Relaxed structures from a DFT study of the aqueous cleavage of the Si-Si bond of Si(SiH3)(SnH3)(OH)-SiH3 (a cluster model of SiGeSn) by OH⁻; 3 further explicit waters

They can include metastable forms and fragments. Learned potentials proposed many of the starting structures.

The reactants' complex (17 H, 5 O, 3 Si and 1 Sn atoms, charge -1, singlet), relaxed in B3LYP-D4 in a continuum of water:
26
pbc="F F F"
O 0.036 0.813 0.095
Si -0.334 -0.488 -0.796
Si 1.321 -1.036 -2.382
Sn -0.605 -2.61 0.693
Si -2.37 -0.262 -1.964
O -0.348 0.693 2.716
O 2.442 0.895 3.017
O 2.575 1.487 0.268
O -1.469 2.978 -0.223
H -0.733 -0.178 2.899
H 0.88 -2.204 -3.197
H 1.597 0.089 -3.32
H 2.613 -1.402 -1.736
H -1.539 -2.284 2.112
H 0.899 -3.231 1.27
H -1.385 -3.934 -0.092
H -2.333 0.836 -2.971
H -2.686 -1.524 -2.691
H -3.504 0.022 -1.04
H -0.244 0.721 1.717
H 1.466 0.78 3.04
H 2.609 1.135 2.078
H 2.641 2.432 0.066
H 1.599 1.263 0.166
H -0.905 2.161 -0.096
H -2.222 2.85 0.371

The products' complex (17 H, 5 O, 3 Si and 1 Sn atoms, charge -1, singlet), relaxed in B3LYP-D4 in a continuum of water:
26
pbc="F F F"
O -0.867 -0.365 -0.624
Si 0.631 -0.904 -0.485
Si 0.774 -2.965 0.65
Sn 2.141 0.84 0.756
Si -1.815 1.234 2.058
O -0.96 1.938 -1.837
O 1.403 -1.162 -1.948
O -2.812 -2.01 0.041
O 1.336 1.307 -3.195
H -1.203 -0.053 2.459
H 0.115 -4.081 -0.086
H 0.123 -2.864 1.986
H 2.193 -3.361 0.881
H 1.978 2.461 0.169
H 1.88 0.975 2.461
H 3.837 0.508 0.616
H -3.021 1.005 1.228
H -2.229 1.959 3.29
H -0.839 2.076 1.331
H -0.816 2.62 -1.164
H 1.464 -0.341 -2.497
H -0.977 1.063 -1.323
H -2.847 -2.006 1.008
H -2.075 -1.367 -0.192
H 2.062 1.849 -2.851
H 0.526 1.643 -2.73

An intermediate (17 H, 5 O, 3 Si and 1 Sn atoms, charge -1, singlet), relaxed in B3LYP-D4 in a continuum of water:
26
pbc="F F F"
O 0.307 -2.127 2.324
Si 0.4 -0.736 1.159
Si 2.754 -0.619 1.165
Sn -0.94 0.834 2.748
Si -0.749 -2.117 -0.363
O -1.968 1.419 -1.091
O 0.408 0.646 -0.162
O 1.24 0.228 -2.728
O -1.322 1.021 -3.732
H 0.765 -1.978 3.165
H 3.403 -1.276 2.338
H 3.253 0.789 1.13
H 3.321 -1.28 -0.05
H -2.652 0.561 2.718
H -0.785 2.534 2.432
H -0.537 0.667 4.429
H -1.955 -2.727 0.272
H 0.112 -3.264 -0.782
H -1.213 -1.46 -1.614
H -2.096 2.341 -0.825
H -1.084 1.154 -0.701
H 0.841 1.46 0.137
H 0.416 0.477 -3.196
H 0.998 0.349 -1.775
H -1.617 1.233 -2.81
H -1.3 1.874 -4.19

An intermediate (17 H, 5 O, 3 Si and 1 Sn atoms, charge -1, singlet), relaxed in B3LYP-D4 in a continuum of water:
26
pbc="F F F"
O 0.869 0.127 -1.003
Si 1.068 1.015 0.387
Si 2.507 2.798 -0.109
Sn 2.011 -0.539 2.242
Si -0.178 -2.806 -0.17
O -0.359 1.681 0.893
O -3.363 0.134 -1.302
O -1.15 1.006 -2.65
O -2.337 -0.106 1.22
H 0.581 -0.853 -0.827
H 1.973 3.645 -1.212
H 2.702 3.659 1.089
H 3.835 2.27 -0.523
H 2.733 0.38 3.515
H 3.24 -1.607 1.68
H 0.81 -1.514 2.999
H -1.243 -2.7 0.924
H 0.656 -3.896 0.49
H -0.973 -3.694 -1.12
H -1.105 1.042 1.073
H -3.624 -0.725 -1.668
H -2.579 0.416 -1.839
H -1.026 0.618 -3.529
H -0.382 0.688 -2.116
H -1.914 -0.984 1.234
H -2.755 -0.055 0.322
